Relaxed structures: Fm-3m NaCl(100) on I-4 ZnAl2Se4(100)

4 cells of NaCl(100) on 1 of ZnAl2Se4(100), with [001] along [010]; the film is strained by −0.1% and −2.3% in the plane and +0.7% along its normal. The learned potential PET-MAD placed the film on the substrate, for up to three pairs of terminations. DFT then relaxed up to 6 Å on each side of the interface, with the rest of the substrate held and the rest of the film rigid, and the same atoms of each slab alone.

The interface (14 Al, 28 Cl, 28 Na, 28 Se and 7 Zn atoms), relaxed in r2SCAN+rVV10:
105
Lattice="5.5429 0 0 0 10.8518 0 0 0 53.76" pbc="T T F"
Se 1.463 1.282 7.13
Se 4.113 4.137 7.242
Al 2.74 2.65 8.474
Zn 0.349 0.457 8.963
Al 5.171 4.981 9.063
Se 4.135 6.881 10.019
Se 1.417 3.954 10.137
Se 1.454 9.416 10.073
Se 4.095 1.47 10.169
Zn 2.758 5.45 11.52
Al 0.011 8.152 11.501
Al 2.786 10.835 11.488
Se 1.373 1.414 12.818
Se 4.231 3.991 12.87
Se 4.083 9.417 12.905
Se 1.403 6.86 12.961
Zn 0 0 14.273
Al 2.771 2.713 14.273
Al 0 5.426 14.273
Se 4.14 6.86 15.585
Se 1.46 9.417 15.641
Se 4.175 1.435 15.733
Se 1.312 3.991 15.676
Al 2.771 0 17.044
Zn 2.771 5.426 17.044
Al 0 8.139 17.044
Se 1.368 1.435 18.356
Se 4.231 3.991 18.413
Se 4.083 9.417 18.448
Se 1.403 6.86 18.504
Zn 0 0 19.816
Al 2.771 2.713 19.816
Al 0 5.426 19.816
Se 4.143 6.887 21.102
Se 1.317 4.012 21.223
Se 1.452 9.404 21.167
Se 4.174 1.415 21.269
Zn 2.785 5.489 22.555
Al 5.529 8.155 22.586
Al 2.758 10.823 22.583
Se 1.452 1.477 23.877
Se 4.117 3.976 23.928
Se 4.083 9.41 24.014
Se 1.403 6.896 24.077
Al 0.354 4.989 25.016
Zn 5.222 0.456 25.099
Al 2.803 2.652 25.576
Se 1.393 4.085 26.817
Se 4.06 1.261 26.914
Cl 5.168 5.177 29.748
Cl 2.442 7.874 29.694
Na 5.199 2.439 29.788
Cl 2.418 2.457 29.833
Na 2.489 10.592 29.843
Cl 5.267 10.552 29.818
Na 2.41 5.171 29.863
Na 5.213 7.87 29.894
Na 2.436 2.447 32.613
Cl 5.207 2.45 32.594
Cl 2.429 5.171 32.607
Na 5.2 5.151 32.592
Na 2.443 7.877 32.58
Cl 5.214 7.866 32.617
Cl 2.459 10.579 32.609
Na 5.231 10.59 32.608
Cl 2.442 2.447 35.404
Na 5.214 2.447 35.404
Na 2.442 5.16 35.404
Cl 5.214 5.16 35.404
Cl 2.442 7.873 35.404
Na 5.214 7.873 35.404
Na 2.442 10.586 35.404
Cl 5.214 10.586 35.404
Na 2.442 2.447 38.2
Cl 5.214 2.447 38.2
Cl 2.442 5.16 38.2
Na 5.214 5.16 38.2
Na 2.442 7.873 38.2
Cl 5.214 7.873 38.2
Cl 2.442 10.586 38.2
Na 5.214 10.586 38.2
Cl 2.442 2.447 40.995
Na 5.214 2.447 40.995
Na 2.442 5.16 40.995
Cl 5.214 5.16 40.995
Cl 2.442 7.873 40.995
Na 5.214 7.873 40.995
Na 2.442 10.586 40.995
Cl 5.214 10.586 40.995
Cl 5.218 2.449 43.777
Na 2.455 2.453 43.808
Cl 2.446 5.162 43.777
Na 5.226 5.166 43.808
Na 2.455 7.879 43.808
Cl 5.218 7.875 43.777
Cl 2.446 10.588 43.777
Na 5.226 10.592 43.808
Na 5.219 2.449 46.528
Na 2.448 5.162 46.528
Na 5.219 7.875 46.528
Na 2.448 10.588 46.528
Cl 2.448 2.448 46.639
Cl 5.219 5.161 46.639
Cl 2.448 7.874 46.639
Cl 5.219 10.587 46.639

The strained slab of Fm-3m NaCl(100) alone (28 Cl and 28 Na atoms), relaxed in r2SCAN+rVV10:
56
Lattice="5.5429 0 0 0 10.8518 0 0 0 30.24" pbc="T T F"
Cl 2.448 2.447 6.686
Cl 5.221 5.16 6.686
Cl 2.448 7.872 6.687
Cl 5.219 10.586 6.684
Na 5.22 2.45 6.8
Na 2.449 5.16 6.798
Na 5.22 7.874 6.798
Na 2.446 10.586 6.798
Na 2.448 2.447 9.507
Cl 5.218 2.447 9.54
Cl 2.448 5.157 9.543
Na 5.221 5.161 9.502
Na 2.447 7.872 9.507
Cl 5.219 7.872 9.54
Cl 2.446 10.586 9.541
Na 5.219 10.587 9.499
Cl 2.446 2.447 12.322
Na 5.217 2.447 12.322
Na 2.446 5.16 12.322
Cl 5.217 5.16 12.322
Cl 2.446 7.873 12.322
Na 5.217 7.873 12.322
Na 2.446 10.586 12.322
Cl 5.217 10.586 12.322
Na 2.446 2.447 15.117
Cl 5.217 2.447 15.117
Cl 2.446 5.16 15.117
Na 5.217 5.16 15.117
Na 2.446 7.873 15.117
Cl 5.217 7.873 15.117
Cl 2.446 10.586 15.117
Na 5.217 10.586 15.117
Cl 2.446 2.447 17.913
Na 5.217 2.447 17.913
Na 2.446 5.16 17.913
Cl 5.217 5.16 17.913
Cl 2.446 7.873 17.913
Na 5.217 7.873 17.913
Na 2.446 10.586 17.913
Cl 5.217 10.586 17.913
Cl 5.221 2.449 20.695
Na 2.458 2.454 20.725
Cl 2.45 5.162 20.695
Na 5.229 5.167 20.725
Na 2.458 7.88 20.725
Cl 5.221 7.875 20.695
Cl 2.45 10.588 20.695
Na 5.229 10.592 20.725
Na 5.222 2.45 23.446
Na 2.451 5.163 23.446
Na 5.222 7.876 23.446
Na 2.451 10.588 23.446
Cl 2.451 2.448 23.557
Cl 5.222 5.161 23.557
Cl 2.451 7.874 23.557
Cl 5.222 10.587 23.557
